Relaxed structures: Fm-3m SrS(100) on Fm-3m GeTe(100)

5 cells of SrS(100) on 5 of GeTe(100), with [03-1] along [01-3]; the film is strained by −1.3% and −1.3% in the plane and +0.7% along its normal. The learned potential PET-MAD placed the film on the substrate, for up to three pairs of terminations. DFT then relaxed up to 6 Å on each side of the interface, with the rest of the substrate held and the rest of the film rigid, and the same atoms of each slab alone.

The interface (40 Ge, 30 S, 30 Sr and 40 Te atoms), relaxed in r2SCAN+rVV10:
140
Lattice="4.2036 8.4071 0 -8.4071 4.2036 0 0 0 53.76" pbc="T T F"
Te -4.203 4.084 7.286
Te 0.001 4.084 7.286
Te -4.203 8.287 7.286
Te 0.001 8.288 7.286
Te -4.203 12.491 7.286
Ge -2.101 2.268 7.458
Ge -6.304 6.472 7.458
Ge -2.101 6.472 7.458
Ge 2.103 6.472 7.458
Ge -2.101 10.676 7.458
Ge -0.004 0.092 10.121
Ge -4.208 4.295 10.121
Ge -0.004 4.295 10.121
Ge -4.208 8.499 10.121
Ge -0.004 8.499 10.121
Te -2.101 2.001 10.24
Te -6.305 6.205 10.24
Te -2.101 6.205 10.24
Te 2.102 6.205 10.24
Te -2.101 10.408 10.24
Te 0 0 13.263
Ge -2.102 2.102 13.263
Te -4.204 4.204 13.263
Te 0 4.204 13.263
Ge -6.305 6.305 13.263
Ge -2.102 6.305 13.263
Ge 2.102 6.305 13.263
Te -4.204 8.407 13.263
Te 0 8.407 13.263
Ge -2.102 10.509 13.263
Ge 0 0 16.235
Te -2.102 2.102 16.235
Ge -4.204 4.204 16.235
Ge 0 4.204 16.235
Te -6.305 6.305 16.235
Te -2.102 6.305 16.235
Te 2.102 6.305 16.235
Ge -4.204 8.407 16.235
Ge 0 8.407 16.235
Te -2.102 10.509 16.235
Te 0 0 19.208
Ge -2.102 2.102 19.208
Te -4.204 4.204 19.208
Te 0 4.204 19.208
Ge -6.305 6.305 19.208
Ge -2.102 6.305 19.208
Ge 2.102 6.305 19.208
Te -4.204 8.407 19.208
Te 0 8.407 19.208
Ge -2.102 10.509 19.208
Ge 0 0 22.18
Te -2.102 2.102 22.18
Ge -4.204 4.204 22.18
Ge 0 4.204 22.18
Te -6.305 6.305 22.18
Te -2.102 6.305 22.18
Te 2.102 6.305 22.18
Ge -4.204 8.407 22.18
Ge 0 8.407 22.18
Te -2.102 10.509 22.18
Te -0.013 8.371 25.134
Te -0.021 4.141 25.211
Ge -6.317 6.399 25.175
Te -4.212 8.366 25.235
Ge -2.163 2.112 25.342
Te -4.205 4.147 25.286
Ge -2.062 6.435 25.275
Ge 2.046 6.438 25.287
Ge -2.05 10.541 25.322
Te -4.203 12.553 25.258
Ge -8.309 4.345 28.026
Ge -0.012 4.301 27.974
Ge -4.275 8.596 28.005
Ge -4.17 4.438 28.051
Te -6.303 6.269 28.12
Te -2.074 6.275 28.11
Te 2.053 6.281 28.102
Te -2.101 2.039 28.173
Te -2.128 10.452 28.172
Ge 0.011 8.552 28.593
S 0.018 8.503 31.085
Sr -3.753 3.092 31.354
Sr -0.412 5.493 31.377
Sr 3.025 8.066 31.352
Sr -2.982 8.927 31.383
S -0.813 2.607 31.514
S -6.698 3.462 31.512
S 2.537 5.128 31.504
S -3.353 5.982 31.503
Sr -6.287 6.396 31.502
Sr -0.824 2.616 34.435
S -3.77 3.007 34.401
Sr -6.713 3.454 34.434
Sr 2.546 5.136 34.435
S -0.397 5.583 34.401
Sr -3.346 5.966 34.434
S 2.934 8.081 34.397
Sr 0.021 8.501 34.433
S -2.897 8.911 34.406
S -6.287 6.397 34.486
S -0.822 2.612 37.448
Sr -3.765 3.033 37.448
S -6.707 3.453 37.448
S 2.54 5.135 37.448
Sr -0.402 5.555 37.448
S -3.345 5.975 37.448
Sr -6.287 6.396 37.448
Sr 2.961 8.077 37.448
S 0.018 8.498 37.448
Sr -2.924 8.918 37.448
Sr -0.822 2.612 40.481
S -3.765 3.033 40.481
Sr -6.707 3.453 40.481
Sr 2.54 5.135 40.481
S -0.402 5.555 40.481
Sr -3.345 5.975 40.481
S -6.287 6.396 40.481
S 2.961 8.077 40.481
Sr 0.018 8.498 40.481
S -2.924 8.918 40.481
S -0.817 2.616 43.498
Sr -3.76 3.034 43.515
S -6.702 3.456 43.498
S 2.545 5.138 43.498
Sr -0.397 5.557 43.515
S -3.339 5.979 43.498
Sr -6.282 6.397 43.515
Sr 2.966 8.079 43.515
S 0.023 8.501 43.498
Sr -2.919 8.919 43.515
Sr -0.817 2.613 46.469
S -3.759 3.034 46.514
Sr -6.702 3.453 46.469
Sr 2.546 5.135 46.469
S -0.396 5.556 46.514
Sr -3.339 5.975 46.469
S -6.281 6.397 46.514
S 2.967 8.079 46.514
Sr 0.024 8.498 46.469
S -2.918 8.919 46.514

The strained slab of Fm-3m SrS(100) alone (30 S and 30 Sr atoms), relaxed in r2SCAN+rVV10:
60
Lattice="4.2036 8.4071 0 -8.4071 4.2036 0 0 0 28.8" pbc="T T F"
S -0.82 2.608 6.849
S -6.706 3.448 6.849
S 2.541 5.129 6.849
S -3.343 5.97 6.849
S 0.019 8.492 6.847
Sr -3.764 3.026 6.895
Sr -0.401 5.549 6.895
Sr -6.285 6.389 6.897
Sr 2.962 8.071 6.896
Sr -2.923 8.911 6.896
Sr -0.824 2.608 9.852
S -3.767 3.028 9.87
Sr -6.709 3.447 9.852
Sr 2.54 5.13 9.852
S -0.404 5.551 9.87
Sr -3.346 5.969 9.852
S -6.289 6.391 9.87
S 2.958 8.073 9.87
Sr 0.017 8.492 9.852
S -2.925 8.913 9.871
S -0.826 2.608 12.887
Sr -3.768 3.028 12.887
S -6.711 3.448 12.887
S 2.537 5.13 12.887
Sr -0.406 5.55 12.887
S -3.348 5.97 12.887
Sr -6.291 6.391 12.887
Sr 2.957 8.072 12.887
S 0.015 8.493 12.887
Sr -2.928 8.913 12.887
Sr -0.826 2.608 15.92
S -3.768 3.028 15.92
Sr -6.711 3.448 15.92
Sr 2.537 5.13 15.92
S -0.406 5.55 15.92
Sr -3.348 5.97 15.92
S -6.291 6.391 15.92
S 2.957 8.072 15.92
Sr 0.015 8.493 15.92
S -2.928 8.913 15.92
S -0.821 2.611 18.937
S -6.706 3.451 18.937
S 2.542 5.133 18.937
S -3.343 5.974 18.937
S 0.02 8.496 18.937
Sr -3.763 3.03 18.954
Sr -0.401 5.552 18.954
Sr -6.285 6.393 18.954
Sr 2.962 8.074 18.954
Sr -2.923 8.915 18.954
Sr -0.821 2.608 21.908
Sr -6.705 3.448 21.908
Sr 2.542 5.13 21.908
Sr -3.343 5.97 21.908
Sr 0.02 8.493 21.908
S -3.763 3.029 21.953
S -0.4 5.552 21.953
S -6.285 6.392 21.953
S 2.963 8.074 21.953
S -2.922 8.914 21.953
